Relaxed structures: P63mc AlN(10-10) on Cmcm SnSe(010)

6 cells of AlN(10-10) on 5 of SnSe(010), with [1-210] along [101]; the film is strained by +0.6% and −3.3% in the plane and +0.9% along its normal. The learned potential PET-MAD placed the film on the substrate, for up to three pairs of terminations. DFT then relaxed up to 6 Å on each side of the interface, with the rest of the substrate held and the rest of the film rigid, and the same atoms of each slab alone.

The interface (84 Al, 84 N, 40 Se and 40 Sn atoms), relaxed in r2SCAN+rVV10:
248
Lattice="4.2284 4.2553 0 -12.6852 8.5105 0 0 0 53.76" pbc="T T F"
Sn -3.308 4.089 6.656
Sn 0.921 4.089 6.656
Sn -11.764 8.344 6.656
Sn -7.536 8.344 6.656
Sn -3.308 8.344 6.656
Se -1.036 2.057 6.902
Se -5.265 6.312 6.902
Se -1.037 6.312 6.902
Se -9.493 10.567 6.902
Se -5.265 10.567 6.902
Se -3.156 4.179 9.357
Se 1.073 4.179 9.357
Se -11.612 8.434 9.357
Se -7.384 8.434 9.357
Se -3.156 8.434 9.357
Sn -1.209 1.939 9.605
Sn -5.438 6.195 9.605
Sn -1.209 6.195 9.605
Sn -9.666 10.45 9.605
Sn -5.438 10.45 9.605
Sn -3.171 2.128 12.593
Sn 1.057 2.128 12.593
Sn -7.4 6.383 12.593
Sn -3.171 6.383 12.593
Sn -7.4 10.638 12.593
Se -5.286 4.255 12.839
Se -1.057 4.255 12.839
Se 3.171 4.255 12.839
Se -9.514 8.511 12.839
Se -5.286 8.511 12.839
Se -3.171 2.128 15.299
Se 1.057 2.128 15.299
Se -7.4 6.383 15.299
Se -3.171 6.383 15.299
Se -7.4 10.638 15.299
Sn -5.286 4.255 15.545
Sn -1.057 4.255 15.545
Sn 3.171 4.255 15.545
Sn -9.514 8.511 15.545
Sn -5.286 8.511 15.545
Sn -3.171 4.255 18.462
Sn 1.057 4.255 18.462
Sn -11.628 8.511 18.462
Sn -7.4 8.511 18.462
Sn -3.171 8.511 18.462
Se -1.057 2.128 18.708
Se -9.514 6.383 18.708
Se -5.285 6.383 18.708
Se -1.057 6.383 18.708
Se -9.514 10.638 18.708
Se -3.171 4.255 21.168
Se 1.057 4.255 21.168
Se -11.628 8.511 21.168
Se -7.4 8.511 21.168
Se -3.171 8.511 21.168
Sn -1.057 2.128 21.414
Sn -9.514 6.383 21.414
Sn -5.285 6.383 21.414
Sn -1.057 6.383 21.414
Sn -9.514 10.638 21.414
Sn -7.397 11.741 24.061
Sn -3.196 3.145 24.173
Sn 1.405 3.142 24.292
Sn -7.826 6.89 24.276
Se -0.785 0.824 24.419
Se -5.819 8.618 24.607
Se -5.141 4.821 24.673
Se -9.509 8.943 24.837
Se -1.007 4.675 24.989
Sn -3.811 7.022 25.365
Se 1.881 3.011 26.966
Se -8.076 6.149 27.052
Sn -0.461 3.963 27.489
Se -3.43 2.406 27.555
Sn -6.182 9.341 27.566
Se -7.448 11.868 27.636
Sn -0.926 0.946 27.719
Se -4.943 6.944 28.031
Sn -8.9 8.51 27.973
Sn -1.559 7.791 28.169
N 3.26 4.774 29.913
N -5.864 9.697 29.906
N 1.136 2.633 30.012
Al -3.251 2.772 29.996
N -4.555 4.077 30.017
Al -1.096 4.888 30.043
N -2.308 6.255 29.977
Al -6.669 6.367 29.982
N -8.005 7.631 29.955
Al -8.089 11.98 29.984
Al -4.592 8.371 30.05
Al -10.262 9.899 30.053
Al -0.348 2.022 30.839
Al 1.76 4.131 30.815
Al -3.857 5.596 30.804
Al -9.492 6.961 30.817
Al -7.368 9.118 30.849
N -3.066 9.062 30.84
N -1.717 3.351 30.863
N 0.438 5.486 30.884
N -10.812 8.323 30.887
N -8.693 10.471 30.877
N -5.2 6.907 30.994
Al -1.75 7.702 30.987
N 2.198 3.737 32.646
N -3.437 5.152 32.638
N -9.083 6.565 32.64
N 0.066 1.593 32.653
Al -2.123 3.799 32.672
Al -7.75 5.239 32.669
Al 0.009 5.918 32.685
N -1.319 7.269 32.726
Al -5.643 7.36 32.725
N -6.968 8.704 32.662
Al -11.275 8.774 32.671
Al -9.157 10.91 32.672
Al -1.407 0.961 33.587
N -2.74 2.308 33.608
Al 0.714 3.084 33.574
N -0.628 4.426 33.6
Al -4.915 4.525 33.597
N -6.266 5.853 33.617
Al -2.822 6.631 33.6
N -4.137 7.996 33.61
Al -8.458 8.063 33.579
N -9.786 9.411 33.6
Al -6.338 10.193 33.587
N -7.667 11.536 33.605
Al -3.169 2.743 35.387
N 1.137 2.667 35.374
N -4.501 4.086 35.374
N 3.251 4.795 35.374
Al -1.055 4.87 35.387
N -2.386 6.213 35.374
Al -6.693 6.289 35.387
N -8.024 7.632 35.374
Al -4.579 8.416 35.387
Al -10.216 9.835 35.387
N -5.91 9.759 35.374
Al -8.102 11.962 35.387
Al -0.35 2.033 36.305
N -1.682 3.377 36.318
Al 1.764 4.16 36.305
N 0.432 5.505 36.318
Al -3.874 5.579 36.305
N -5.205 6.923 36.318
Al -9.511 6.997 36.305
Al -1.759 7.706 36.305
N -10.843 8.341 36.318
Al -7.397 9.125 36.305
N -3.091 9.05 36.318
N -8.729 10.469 36.318
N 0.08 1.604 38.084
N 2.194 3.731 38.084
Al -2.112 3.806 38.097
N -3.444 5.15 38.084
Al -7.75 5.225 38.097
Al 0.002 5.934 38.097
N -9.082 6.568 38.084
N -1.329 7.277 38.084
Al -5.636 7.353 38.097
N -6.967 8.696 38.084
Al -11.274 8.771 38.097
Al -9.159 10.899 38.097
Al -1.407 0.969 39.016
N -2.739 2.313 39.029
Al 0.707 3.097 39.016
N -0.625 4.441 39.029
Al -4.931 4.515 39.016
N -6.263 5.859 39.029
Al -2.817 6.643 39.016
N -4.148 7.987 39.029
Al -8.454 8.061 39.016
N -9.786 9.405 39.029
Al -6.34 10.189 39.016
N -7.672 11.533 39.029
Al -3.169 2.743 40.808
N 1.137 2.667 40.794
N -4.501 4.086 40.794
N 3.251 4.795 40.794
Al -1.055 4.87 40.808
N -2.386 6.213 40.794
Al -6.693 6.289 40.808
N -8.024 7.632 40.794
Al -4.579 8.416 40.808
Al -10.216 9.835 40.808
N -5.91 9.759 40.794
Al -8.102 11.962 40.808
Al -0.35 2.033 41.726
N -1.682 3.377 41.739
Al 1.764 4.16 41.726
N 0.432 5.505 41.739
Al -3.874 5.579 41.726
N -5.205 6.923 41.739
Al -9.511 6.997 41.726
Al -1.759 7.706 41.726
N -10.843 8.341 41.739
Al -7.397 9.125 41.726
N -3.091 9.05 41.739
N -8.729 10.469 41.739
N 0.084 1.599 43.507
N 2.199 3.726 43.507
Al -2.105 3.799 43.524
N -3.439 5.145 43.507
Al -7.743 5.217 43.524
Al 0.009 5.926 43.524
N -9.077 6.563 43.507
Al -5.629 7.345 43.524
N -1.325 7.272 43.507
N -6.963 8.691 43.507
Al -11.267 8.763 43.524
Al -9.152 10.891 43.524
Al -1.419 0.98 44.395
N -2.74 2.314 44.444
Al 0.695 3.107 44.395
N -0.626 4.441 44.444
Al -4.943 4.526 44.395
N -6.264 5.86 44.444
Al -2.828 6.654 44.395
N -4.15 7.987 44.444
Al -8.466 8.072 44.395
N -9.788 9.406 44.444
Al -6.352 10.2 44.395
N -7.673 11.534 44.444
N 1.156 2.647 46.225
N -4.482 4.066 46.225
N 3.27 4.775 46.225
N -2.368 6.193 46.225
N -8.006 7.612 46.225
N -5.891 9.739 46.225
Al -3.152 2.722 46.305
Al -1.038 4.85 46.305
Al -6.676 6.268 46.305
Al -4.562 8.396 46.305
Al -10.2 9.814 46.305
Al -8.085 11.942 46.305
Al -0.445 2.125 46.904
Al 1.67 4.253 46.904
Al -3.968 5.671 46.904
Al -9.606 7.09 46.904
Al -1.854 7.799 46.904
Al -7.492 9.217 46.904
N -1.669 3.36 47.117
N 0.445 5.488 47.117
N -5.193 6.906 47.117
N -10.831 8.325 47.117
N -3.079 9.034 47.117
N -8.716 10.453 47.117

The strained slab of P63mc AlN(10-10) alone (84 Al and 84 N atoms), relaxed in r2SCAN+rVV10:
168
Lattice="4.2284 4.2553 0 -12.6852 8.5105 0 0 0 30.24" pbc="T T F"
N 1.142 2.655 6.541
N -4.496 4.073 6.541
N 3.256 4.782 6.541
N -2.382 6.201 6.541
N -8.019 7.619 6.541
N -5.905 9.747 6.541
Al -3.273 2.839 6.765
Al -1.159 4.966 6.765
Al -6.796 6.385 6.764
Al -4.682 8.512 6.764
Al -10.32 9.931 6.764
Al -8.206 12.058 6.765
Al -0.34 2.015 7.357
N -1.671 3.36 7.448
Al 1.774 4.142 7.357
N 0.443 5.487 7.448
Al -3.864 5.561 7.357
N -5.194 6.906 7.448
Al -9.502 6.979 7.357
Al -1.75 7.688 7.357
N -10.832 8.324 7.448
N -3.08 9.033 7.449
Al -7.388 9.107 7.357
N -8.718 10.452 7.449
N 0.071 1.606 9.222
N 2.185 3.734 9.222
N -3.453 5.152 9.222
N -9.091 6.571 9.222
N -1.339 7.28 9.222
N -6.976 8.698 9.222
Al -2.129 3.817 9.272
Al -7.767 5.235 9.272
Al -0.015 5.944 9.272
Al -5.653 7.363 9.272
Al -11.291 8.781 9.272
Al -9.177 10.909 9.272
Al -1.408 0.963 10.143
Al 0.706 3.091 10.143
Al -4.931 4.509 10.143
Al -2.817 6.637 10.143
Al -8.455 8.055 10.143
Al -6.341 10.183 10.143
N -2.744 2.312 10.169
N -0.63 4.439 10.169
N -6.268 5.858 10.169
N -4.154 7.985 10.169
N -9.791 9.404 10.169
N -7.677 11.531 10.169
N 1.129 2.67 11.938
N -4.509 4.088 11.938
N 3.243 4.798 11.938
N -2.395 6.216 11.938
N -8.033 7.634 11.938
N -5.919 9.762 11.938
Al -3.178 2.745 11.951
Al -1.063 4.873 11.951
Al -6.701 6.291 11.951
Al -4.587 8.419 11.951
Al -10.225 9.837 11.951
Al -8.111 11.965 11.951
Al -0.358 2.035 12.869
N -1.69 3.379 12.882
Al 1.756 4.163 12.869
N 0.424 5.507 12.882
Al -3.882 5.581 12.869
N -5.214 6.925 12.882
Al -9.52 7 12.869
Al -1.768 7.709 12.869
N -10.852 8.344 12.882
Al -7.405 9.127 12.869
N -3.099 9.053 12.882
N -8.737 10.471 12.882
N 0.072 1.606 14.648
N 2.186 3.734 14.648
N -3.452 5.152 14.648
N -9.09 6.571 14.648
N -1.338 7.28 14.648
N -6.976 8.698 14.648
Al -2.12 3.809 14.661
Al -7.758 5.227 14.661
Al -0.006 5.937 14.661
Al -5.644 7.355 14.661
Al -11.282 8.773 14.661
Al -9.168 10.901 14.661
Al -1.415 0.971 15.58
N -2.747 2.316 15.593
Al 0.699 3.099 15.58
N -0.633 4.443 15.593
Al -4.939 4.518 15.58
N -6.271 5.862 15.593
Al -2.825 6.645 15.58
N -4.157 7.989 15.593
Al -8.463 8.063 15.58
N -9.794 9.408 15.593
Al -6.348 10.191 15.58
N -7.68 11.535 15.593
Al -3.178 2.745 17.372
N 1.129 2.67 17.358
N -4.509 4.088 17.358
N 3.243 4.798 17.358
Al -1.063 4.873 17.372
N -2.395 6.216 17.358
Al -6.701 6.291 17.372
N -8.033 7.634 17.358
Al -4.587 8.419 17.372
Al -10.225 9.837 17.372
N -5.919 9.762 17.358
Al -8.111 11.965 17.372
Al -0.358 2.035 18.29
N -1.69 3.379 18.303
Al 1.756 4.163 18.29
N 0.424 5.507 18.303
Al -3.882 5.581 18.29
N -5.214 6.925 18.303
Al -9.52 7 18.29
Al -1.768 7.709 18.29
N -10.852 8.344 18.303
Al -7.405 9.127 18.29
N -3.099 9.053 18.303
N -8.737 10.471 18.303
N 0.076 1.601 20.071
N 2.19 3.729 20.071
Al -2.113 3.801 20.088
N -3.448 5.147 20.071
Al -7.751 5.22 20.088
Al 0.001 5.929 20.088
N -9.085 6.566 20.071
Al -5.637 7.347 20.088
N -1.333 7.275 20.071
N -6.971 8.693 20.071
Al -11.275 8.766 20.088
Al -9.161 10.893 20.088
Al -1.427 0.982 20.959
N -2.749 2.316 21.008
Al 0.687 3.11 20.959
N -0.634 4.444 21.008
Al -4.951 4.528 20.959
N -6.272 5.862 21.008
Al -2.837 6.656 20.959
N -4.158 7.99 21.008
Al -8.475 8.074 20.959
N -9.796 9.408 21.008
Al -6.36 10.202 20.959
N -7.682 11.536 21.008
N 1.148 2.65 22.789
N -4.49 4.068 22.789
N 3.262 4.777 22.789
N -2.376 6.196 22.789
N -8.014 7.614 22.789
N -5.9 9.742 22.789
Al -3.161 2.725 22.869
Al -1.046 4.852 22.869
Al -6.684 6.271 22.869
Al -4.57 8.398 22.869
Al -10.208 9.817 22.869
Al -8.094 11.944 22.869
Al -0.453 2.127 23.468
Al 1.661 4.255 23.468
Al -3.977 5.674 23.468
Al -9.614 7.092 23.468
Al -1.862 7.801 23.468
Al -7.5 9.22 23.468
N -1.678 3.363 23.681
N 0.437 5.49 23.681
N -5.201 6.909 23.681
N -10.839 8.327 23.681
N -3.087 9.037 23.681
N -8.725 10.455 23.681
